Relaxed structures: F-43m BAs(110) on Pnma LaLuO3(100)

3 cells of BAs(110) on 1 of LaLuO3(100), with [1-1-2] along [001]; the film is strained by +0.2% and −1.3% in the plane and +0.3% along its normal. The learned potential PET-MAD placed the film on the substrate, for up to three pairs of terminations. DFT then relaxed up to 6 Å on each side of the interface, with the rest of the substrate held and the rest of the film rigid, and the same atoms of each slab alone.

The strained slab of F-43m BAs(110) alone (42 As and 42 B atoms), relaxed in r2SCAN+rVV10:
84
Lattice="5.7778 0 0 0 8.2952 0 0 0 35.84" pbc="T T F"
As 3.063 2.126 6.727
As 4.989 4.891 6.728
As 1.137 7.656 6.727
B 2.916 0.167 7.271
B 4.842 2.932 7.272
B 0.99 5.697 7.271
B 0.271 0.011 8.586
As 0.279 2.069 8.6
B 2.197 2.776 8.586
As 2.205 4.834 8.6
B 4.123 5.542 8.587
As 4.131 7.599 8.6
B 3.155 0.014 10.306
As 3.152 2.082 10.284
B 5.08 2.779 10.307
As 5.079 4.847 10.284
B 1.229 5.545 10.306
As 1.227 7.612 10.284
B 0.274 0.009 11.985
As 0.268 2.08 11.985
B 2.199 2.774 11.985
As 2.194 4.845 11.985
B 4.125 5.539 11.985
As 4.12 7.61 11.985
B 3.162 0.009 13.681
As 3.157 2.08 13.681
B 5.088 2.774 13.681
As 5.083 4.845 13.681
B 1.236 5.539 13.681
As 1.231 7.61 13.681
B 0.274 0.009 15.377
As 0.268 2.08 15.376
B 2.199 2.774 15.377
As 2.194 4.845 15.376
B 4.125 5.539 15.377
As 4.12 7.61 15.376
B 3.162 0.009 17.073
As 3.157 2.08 17.072
B 5.088 2.774 17.073
As 5.083 4.845 17.072
B 1.236 5.539 17.073
As 1.231 7.61 17.072
B 0.274 0.009 18.769
As 0.268 2.08 18.768
B 2.199 2.774 18.769
As 2.194 4.845 18.768
B 4.125 5.539 18.769
As 4.12 7.61 18.768
B 3.162 0.009 20.465
As 3.157 2.08 20.464
B 5.088 2.774 20.465
As 5.083 4.845 20.464
B 1.236 5.539 20.465
As 1.231 7.61 20.464
B 0.274 0.009 22.161
As 0.268 2.08 22.16
B 2.199 2.774 22.161
As 2.194 4.845 22.16
B 4.125 5.539 22.161
As 4.12 7.61 22.16
B 3.162 0.009 23.857
As 3.157 2.08 23.856
B 5.088 2.774 23.857
As 5.083 4.845 23.856
B 1.236 5.539 23.857
As 1.231 7.61 23.856
B 0.27 0.013 25.533
B 2.196 2.778 25.533
B 4.122 5.543 25.533
As 0.264 2.085 25.551
As 2.19 4.85 25.551
As 4.116 7.615 25.551
As 3.174 2.071 27.241
As 5.1 4.836 27.241
As 1.248 7.601 27.241
B 3.163 0.014 27.258
B 5.089 2.779 27.258
B 1.237 5.544 27.258
B 0.04 0.165 28.567
B 1.966 2.93 28.567
B 3.892 5.695 28.567
As 0.19 2.123 29.101
As 2.116 4.888 29.101
As 4.042 7.653 29.101
